Relaxed surfaces of Nb2Te (C2/m)

Miller indices refer to the conventional cell with roughly a = 14.5 Å, b = 3.6 Å, c = 9.9 Å, beta = 92.0°. A slab's termination, or an adsorbate's site, needn't be the most stable one. Unless it was free, the lattice is the bulk crystal's, which may come from another functional.

A (001) slab (8 Nb and 4 Te atoms), relaxed in RPBE:
12
Lattice="3.5782 0 0 -1.7891 7.4025 0 0 0 21.8611" pbc="T T F"
Te 1.789 5.568 7.327
Te 1.789 1.248 7.745
Nb 0 3.457 7.838
Nb 0 6.354 9.632
Nb 1.789 3.842 9.832
Nb 0 1.382 10.031
Nb 1.789 6.308 11.83
Nb 0 3.849 12.03
Nb 1.789 1.337 12.229
Nb 1.789 4.234 14.023
Te 0 6.443 14.116
Te 0 2.123 14.535

A (001) slab with O added as an adsorbate (16 Nb, 1 O and 8 Te atoms), relaxed in RPBE with the first 12 atoms held:
25
Lattice="7.1563 0 0 -1.7891 7.4025 0 0 0 21.8611" pbc="T T F"
Te 1.789 5.568 6.077
Te 5.367 5.568 6.077
Te 1.789 1.248 6.495
Te 5.367 1.248 6.495
Nb 0 3.457 6.588
Nb 3.578 3.457 6.588
Nb 0 6.354 8.382
Nb 3.578 6.354 8.382
Nb 1.789 3.842 8.582
Nb 5.367 3.842 8.582
Nb 0 1.382 8.781
Nb 3.578 1.382 8.781
Nb 1.783 6.244 10.544
Nb 5.374 6.275 10.561
Nb 0.004 3.865 10.813
Nb 3.576 3.864 10.813
Nb 1.798 1.352 10.972
Nb 5.355 1.354 10.963
Nb 5.37 4.185 12.843
Te 0.002 6.394 12.8
Te 3.573 6.384 12.784
Te 0 2.05 13.242
Te 3.579 2.063 13.265
Nb 1.785 4.243 13.462
O 1.782 4.551 15.167

A (001) slab (16 Nb and 8 Te atoms), relaxed in RPBE with the first 12 atoms held:
24
Lattice="7.1563 0 0 -1.7891 7.4025 0 0 0 21.8611" pbc="T T F"
Te 1.789 5.568 6.077
Te 5.367 5.568 6.077
Te 1.789 1.248 6.495
Te 5.367 1.248 6.495
Nb 0 3.457 6.588
Nb 3.578 3.457 6.588
Nb 0 6.354 8.382
Nb 3.578 6.354 8.382
Nb 1.789 3.842 8.582
Nb 5.367 3.842 8.582
Nb 0 1.382 8.781
Nb 3.578 1.382 8.781
Nb 1.79 6.299 10.579
Nb 5.367 6.299 10.579
Nb 0.002 3.843 10.778
Nb 3.579 3.843 10.779
Nb 1.789 1.327 10.983
Nb 5.366 1.326 10.983
Nb 1.789 4.221 12.776
Nb 5.369 4.221 12.777
Te 0.002 6.432 12.865
Te 3.579 6.431 12.865
Te 0 2.112 13.291
Te 3.578 2.113 13.292

A (001) slab with H2O added as an adsorbate (2 H, 16 Nb, 1 O and 8 Te atoms), relaxed in RPBE with the first 12 atoms held:
27
Lattice="7.1563 0 0 -1.7891 7.4025 0 0 0 21.8611" pbc="T T F"
Te 1.789 5.568 6.077
Te 5.367 5.568 6.077
Te 1.789 1.248 6.495
Te 5.367 1.248 6.495
Nb 0 3.457 6.588
Nb 3.578 3.457 6.588
Nb 0 6.354 8.382
Nb 3.578 6.354 8.382
Nb 1.789 3.842 8.582
Nb 5.367 3.842 8.582
Nb 0 1.382 8.781
Nb 3.578 1.382 8.781
Nb 1.789 6.293 10.577
Nb 5.367 6.295 10.576
Nb 0 3.848 10.787
Nb 3.581 3.85 10.789
Nb 1.787 1.335 10.984
Nb 5.368 1.321 10.976
Nb 1.786 4.21 12.829
Nb 5.371 4.213 12.786
Te -0.002 6.428 12.845
Te 3.581 6.421 12.85
Te -0.011 2.084 13.281
Te 3.589 2.089 13.278
O 1.772 4.445 15.42
H 1.028 3.856 15.642
H 2.563 3.92 15.64
